Relaxed structures: Pm-3m LaAlO3(110) on Fm-3m PbSe(110)

4 cells of LaAlO3(110) on 3 of PbSe(110), with [001] along [1-1-2]; the film is strained by −0.3% and −0.3% in the plane and +0.3% along its normal. The learned potential PET-MAD placed the film on the substrate, for up to three pairs of terminations. DFT then relaxed up to 6 Å on each side of the interface, with the rest of the substrate held and the rest of the film rigid, and the same atoms of each slab alone.

The strained slab of Pm-3m LaAlO3(110) alone (28 Al, 28 La and 84 O atoms), relaxed in r2SCAN+rVV10:
140
Lattice="4.3452 6.145 0 -8.6904 6.145 0 0 0 32" pbc="T T F"
O -0.835 4.679 6.947
O -5.18 7.751 6.947
O 1.338 7.752 6.947
O -3.007 10.824 6.947
O -3.377 4.172 7.849
O -7.722 7.245 7.849
La -1.126 2.581 7.887
La -5.471 5.654 7.888
La 1.046 5.654 7.886
O -1.202 7.243 7.851
La -3.299 8.726 7.886
O -5.547 10.315 7.851
Al -2.044 5.534 8.021
Al -6.389 8.606 8.021
Al 0.129 8.607 8.021
Al -4.216 11.68 8.021
O 1.039 3.355 9.148
O -3.306 6.428 9.148
O 3.211 6.427 9.148
O -1.135 9.499 9.148
O -1.181 4.921 9.475
O -5.527 7.994 9.476
O 0.994 7.998 9.476
O -3.351 11.071 9.475
O -1.067 2.539 10.63
Al 0 4.089 10.633
O -5.412 5.611 10.63
O 1.103 5.614 10.628
Al -4.345 7.161 10.633
Al 2.173 7.161 10.633
O -3.243 8.686 10.628
Al -2.172 10.234 10.633
La -3.279 4.104 10.659
La -7.625 7.176 10.659
La -1.107 7.176 10.657
La -5.452 10.249 10.657
O 1.128 3.293 11.924
O -3.218 6.366 11.924
O 3.299 6.363 11.925
O -1.047 9.436 11.924
O -1.037 4.821 12.048
O -5.382 7.894 12.048
O 1.136 7.895 12.048
O -3.209 10.967 12.048
La -1.088 2.554 13.323
O -3.26 4.09 13.323
La -5.433 5.627 13.323
Al -2.175 5.627 13.323
La 1.085 5.627 13.323
O -7.606 7.162 13.323
O -1.088 7.162 13.323
Al -6.521 8.699 13.323
La -3.26 8.699 13.323
Al -0.003 8.699 13.323
O -5.433 10.235 13.323
Al -4.348 11.771 13.323
O 1.085 3.322 14.662
O -1.089 4.859 14.661
O -3.261 6.395 14.662
O 3.257 6.395 14.662
O -5.435 7.931 14.661
O 1.083 7.931 14.661
O -1.088 9.467 14.662
O -3.262 11.004 14.661
O -1.088 2.554 16
La -3.26 4.09 16
Al -0.003 4.09 15.999
O -5.433 5.626 16
O 1.085 5.626 16
La -7.606 7.163 16
Al -4.348 7.163 15.999
La -1.088 7.163 16
Al 2.17 7.163 15.999
O -3.26 8.698 16
La -5.433 10.235 16
Al -2.175 10.235 15.999
O 1.083 3.323 17.338
O -1.088 4.859 17.339
O -3.262 6.395 17.338
O 3.256 6.395 17.338
O -5.433 7.931 17.339
O 1.085 7.931 17.339
O -1.089 9.468 17.338
O -3.261 11.004 17.339
La -1.088 2.554 18.677
O -3.26 4.09 18.676
La -5.433 5.627 18.677
Al -2.175 5.627 18.676
La 1.085 5.627 18.677
O -7.606 7.162 18.676
O -1.088 7.162 18.676
Al -6.521 8.699 18.676
La -3.26 8.699 18.677
Al -0.003 8.699 18.676
O -5.433 10.235 18.676
Al -4.348 11.771 18.676
O -1.042 4.824 19.948
O -5.387 7.896 19.948
O 1.131 7.896 19.948
O -3.214 10.969 19.948
O 1.121 3.297 20.058
O -3.224 6.37 20.058
O 3.293 6.37 20.058
O -1.052 9.442 20.058
La -3.278 4.107 21.331
La -7.623 7.18 21.331
La -1.105 7.18 21.331
La -5.45 10.253 21.331
O -1.07 2.541 21.353
Al 0.002 4.087 21.355
O -5.415 5.613 21.353
O 1.102 5.613 21.353
Al -4.343 7.16 21.355
Al 2.175 7.16 21.355
O -3.243 8.686 21.353
Al -2.17 10.232 21.355
O -1.17 4.916 22.522
O -5.515 7.989 22.522
O 1.003 7.989 22.522
O -3.343 11.061 22.522
O 1.046 3.349 22.823
O -3.3 6.421 22.823
O 3.218 6.421 22.823
O -1.127 9.494 22.823
Al -2.045 5.536 23.972
Al -6.39 8.608 23.972
Al 0.128 8.608 23.972
Al -4.218 11.681 23.972
La -1.134 2.59 24.08
La -5.479 5.662 24.08
La 1.038 5.662 24.08
La -3.307 8.735 24.08
O -3.375 4.172 24.151
O -7.721 7.245 24.151
O -1.203 7.245 24.151
O -5.548 10.317 24.151
O -0.825 4.67 25.049
O -5.17 7.743 25.049
O 1.348 7.743 25.049
O -2.997 10.815 25.049
